Relaxed structures from a DFT study of Ni substituting for Si at the (110) twin boundary in MnP-type NiSi

They can include metastable forms and reference structures, such as a clean host or a free molecule. Learned potentials proposed many of the starting structures, and made any amorphous part.

A slab (Ni73Si71), relaxed in r2SCAN with the first 24 atoms held:
144
Lattice="5.5689 6.1081 0 -5.5689 6.1081 0 0 0 37.12" pbc="T T F"
Si -1.821 2.359 17.306
Si -1.821 8.467 17.306
Ni 0.339 1.717 17.931
Ni -2.386 4.613 17.909
Ni 3.183 4.613 17.909
Ni 0.339 7.825 17.931
Si 1.032 3.9 18.268
Si 1.032 10.008 18.268
Si -3.737 6.305 18.835
Si 1.832 6.305 18.835
Ni -0.304 5.476 19.248
Ni -3.089 8.527 19.225
Ni 2.48 8.527 19.225
Ni -0.304 11.584 19.248
Si -0.96 3.261 19.644
Si -0.96 9.369 19.644
Si -1.754 6.962 20.218
Si 3.815 6.962 20.218
Ni -2.452 4.786 20.535
Ni 3.117 4.786 20.535
Ni 0.395 1.574 20.56
Ni 0.395 7.682 20.56
Si -4.607 5.432 21.175
Si 0.962 5.431 21.175
Si -1.678 5.715 6.491
Si 3.891 5.716 6.491
Ni 0.268 0.666 6.888
Ni -2.466 3.627 6.942
Ni 3.103 3.627 6.942
Ni 0.267 6.774 6.888
Si 0.973 2.783 7.089
Si 0.973 8.891 7.088
Si -3.854 5.218 7.542
Si 1.715 5.219 7.542
Ni -3.097 7.356 8.02
Ni 2.472 7.356 8.02
Ni -0.347 4.448 8.071
Ni -0.346 10.556 8.071
Si -0.966 6.74 8.691
Si 4.603 6.74 8.692
Si -1.859 2.969 8.978
Si -1.859 9.077 8.978
Ni 0.361 2.3 9.463
Ni -2.452 5.244 9.475
Ni 3.117 5.244 9.475
Ni 0.362 8.408 9.463
Si 0.935 4.536 9.973
Si 0.935 10.644 9.973
Si -3.68 6.993 10.336
Si 1.889 6.993 10.336
Ni 2.45 3.13 10.917
Ni -0.331 6.241 10.872
Ni 5.237 6.241 10.873
Ni 2.45 9.238 10.918
Si -0.926 2.394 11.378
Si -0.926 8.502 11.378
Si -1.857 4.844 11.763
Si 3.712 4.844 11.763
Ni 0.348 4.104 12.251
Ni -2.437 7.094 12.316
Ni 3.132 7.095 12.316
Ni 0.348 10.212 12.251
Si -4.626 6.37 12.77
Si 0.943 6.37 12.77
Si 1.857 2.697 13.176
Si 1.857 8.805 13.176
Ni -0.329 1.974 13.664
Ni -3.115 4.958 13.698
Ni 2.454 4.958 13.698
Ni -0.329 8.082 13.664
Si -0.923 4.232 14.151
Si -0.923 10.34 14.151
Si -1.835 6.657 14.596
Si 3.734 6.657 14.597
Ni -5.215 5.936 15.036
Ni 0.354 5.936 15.036
Ni -2.43 2.811 15.074
Ni -2.43 8.919 15.074
Si 0.942 2.056 15.608
Si 0.942 8.164 15.608
Si -3.677 4.533 15.966
Si 1.892 4.533 15.966
Ni -0.319 3.791 16.379
Ni -0.319 9.899 16.38
Ni -3.121 6.759 16.513
Ni 2.447 6.76 16.514
Si -0.886 6.076 16.999
Si 4.683 6.076 16.999
Si 1.899 3.034 21.471
Si 1.899 9.14 21.471
Ni -0.343 3.717 21.947
Ni -0.338 9.828 21.964
Ni -3.107 6.863 22.109
Ni 2.469 6.859 22.116
Si -0.891 1.496 22.517
Si -0.893 7.604 22.51
Si -1.838 5.126 22.849
Si 3.736 5.126 22.864
Ni -2.434 2.902 23.436
Ni -5.22 5.883 23.411
Ni 0.361 5.888 23.393
Ni -2.436 9.007 23.439
Si 0.951 3.62 23.851
Si 0.956 9.729 23.868
Si -3.726 7.32 24.343
Si 1.881 7.308 24.361
Ni -0.341 1.938 24.781
Ni -3.122 5.064 24.779
Ni 2.458 5.057 24.777
Ni -0.326 8.048 24.763
Si -0.961 5.792 25.253
Si 4.644 5.806 25.34
Si -1.895 3.325 25.721
Si -1.86 9.454 25.705
Ni 0.324 4.082 26.073
Ni 0.367 10.194 26.136
Ni -2.443 7.203 26.223
Ni 3.149 7.184 26.308
Si 0.934 1.854 26.734
Si 0.965 7.95 26.68
Si 1.783 5.484 27.031
Si -3.68 5.453 27.075
Ni -0.348 6.219 27.458
Ni 2.439 3.264 27.609
Ni 5.284 6.237 27.6
Ni 2.492 9.327 27.686
Si -0.843 3.884 28.026
Si -0.94 10.195 28.01
Si -1.829 7.658 28.518
Si 3.789 7.628 28.745
Ni -2.283 5.442 28.848
Ni 0.255 8.357 28.776
Ni 2.984 5.503 28.865
Ni 0.379 2.193 28.986
Si -4.267 6.127 29.456
Si 0.868 6.175 29.457
Si 1.782 3.806 30.032
Ni -1.575 9.506 29.989
Ni -0.325 4.438 30.131
Ni 4.973 5.586 30.115
Ni 2.096 7.913 30.176
Si -2.427 3.702 30.254
Ni -3.142 7.756 30.268
Si 0.613 9.78 30.48

A slab (Ni73Si71), relaxed in r2SCAN with the first 24 atoms held:
144
Lattice="5.5689 6.1081 0 -5.5689 6.1081 0 0 0 37.12" pbc="T T F"
Si -1.821 2.359 17.306
Si -1.821 8.467 17.306
Ni 0.339 1.717 17.931
Ni -2.386 4.613 17.909
Ni 3.183 4.613 17.909
Ni 0.339 7.825 17.931
Si 1.032 3.9 18.268
Si 1.032 10.008 18.268
Si -3.737 6.305 18.835
Si 1.832 6.305 18.835
Ni -0.304 5.476 19.248
Ni -3.089 8.527 19.225
Ni 2.48 8.527 19.225
Ni -0.304 11.584 19.248
Si -0.96 3.261 19.644
Si -0.96 9.369 19.644
Si -1.754 6.962 20.218
Si 3.815 6.962 20.218
Ni -2.452 4.786 20.535
Ni 3.117 4.786 20.535
Ni 0.395 1.574 20.56
Ni 0.395 7.682 20.56
Si -4.607 5.432 21.175
Si 0.962 5.431 21.175
Si -1.701 5.75 6.587
Ni 0.353 0.822 6.947
Ni 0.298 6.775 6.893
Ni 3.201 3.626 6.981
Ni -2.517 3.664 6.981
Si 1.12 2.891 7.127
Si 0.869 8.954 7.132
Si -3.909 5.259 7.545
Si 1.868 5.302 7.503
Ni -0.289 4.474 8.044
Ni -3.035 7.367 8.06
Ni 2.378 7.483 8.157
Ni -0.362 10.651 8.191
Si 4.505 6.739 8.557
Si -0.902 6.778 8.72
Si -1.814 3.008 8.974
Si -1.851 9.128 9.036
Ni 0.362 2.304 9.417
Ni -2.427 5.264 9.465
Ni 3.097 5.289 9.529
Ni 0.349 8.473 9.551
Si 0.935 4.556 9.956
Si 0.984 10.679 9.995
Si -3.674 7.019 10.333
Si 1.854 7.008 10.383
Ni 5.239 6.253 10.814
Ni 2.436 3.156 10.943
Ni -0.334 6.259 10.896
Ni 2.475 9.249 10.916
Si -0.899 2.388 11.358
Si -0.955 8.516 11.418
Si -1.846 4.851 11.758
Si 3.727 4.862 11.776
Ni 0.348 4.108 12.245
Ni 0.357 10.213 12.247
Ni -2.449 7.098 12.329
Ni 3.145 7.103 12.307
Si -4.642 6.367 12.747
Si 0.945 6.375 12.787
Si 1.847 2.701 13.184
Si 1.865 8.804 13.177
Ni -0.329 1.975 13.659
Ni -3.117 4.958 13.684
Ni 2.455 4.961 13.703
Ni -0.328 8.086 13.683
Si -0.922 4.235 14.146
Si -0.923 10.342 14.149
Si -1.839 6.653 14.601
Si 3.734 6.663 14.591
Ni -5.216 5.937 15.031
Ni 0.352 5.938 15.045
Ni -2.427 2.815 15.078
Ni -2.432 8.918 15.076
Si 0.939 2.056 15.605
Si 0.949 8.165 15.616
Si -3.676 4.537 15.961
Si 1.891 4.531 15.967
Ni -0.319 3.792 16.382
Ni -0.317 9.899 16.376
Ni -3.126 6.76 16.517
Ni 2.451 6.757 16.514
Si -0.889 6.078 17.002
Si 4.686 6.075 16.997
Si 1.901 3.033 21.469
Si 1.894 9.144 21.463
Ni -0.336 3.721 21.962
Ni -0.345 9.834 21.952
Ni -3.102 6.859 22.119
Ni 2.462 6.861 22.108
Si -0.892 1.489 22.501
Si -0.889 7.604 22.511
Si -1.833 5.128 22.861
Si 3.727 5.13 22.868
Ni -2.435 2.9 23.42
Ni -5.213 5.885 23.407
Ni 0.351 5.878 23.413
Ni -2.432 9.012 23.434
Si 0.964 3.63 23.87
Si 0.951 9.732 23.857
Si 1.843 7.316 24.33
Si -3.701 7.312 24.355
Ni -0.322 1.936 24.74
Ni -3.11 5.059 24.778
Ni 2.458 5.06 24.807
Ni -0.339 8.043 24.764
Si -0.914 5.807 25.348
Si 4.637 5.792 25.312
Si -1.836 3.349 25.658
Si -1.873 9.438 25.704
Ni 0.371 4.091 26.132
Ni 0.332 10.172 26.109
Ni 3.131 7.198 26.202
Ni -2.429 7.189 26.272
Si 0.916 1.821 26.703
Si 0.911 7.917 26.716
Si -3.763 5.489 27.037
Si 1.883 5.493 27.142
Ni 2.441 9.36 27.549
Ni 2.448 3.241 27.633
Ni 5.236 6.179 27.588
Ni -0.289 6.203 27.656
Si -0.983 3.975 27.991
Si -0.94 10.061 28.03
Si 3.72 7.63 28.437
Si -1.762 7.673 28.585
Ni -2.436 5.505 28.816
Ni 0.309 2.336 28.854
Ni 0.379 8.439 28.92
Ni 3.152 5.364 29.054
Si -4.461 6.216 29.505
Si 1.045 6.287 29.593
Si 1.608 3.89 29.894
Si 1.94 9.96 29.87
Ni -0.426 4.714 30.023
Ni -0.178 10.637 30.062
Ni 2.439 7.843 30.203
Ni -3.253 7.909 30.19
Ni 4.7 6.851 30.363
Si -1.693 9.317 30.721
Si -1.302 2.88 30.791
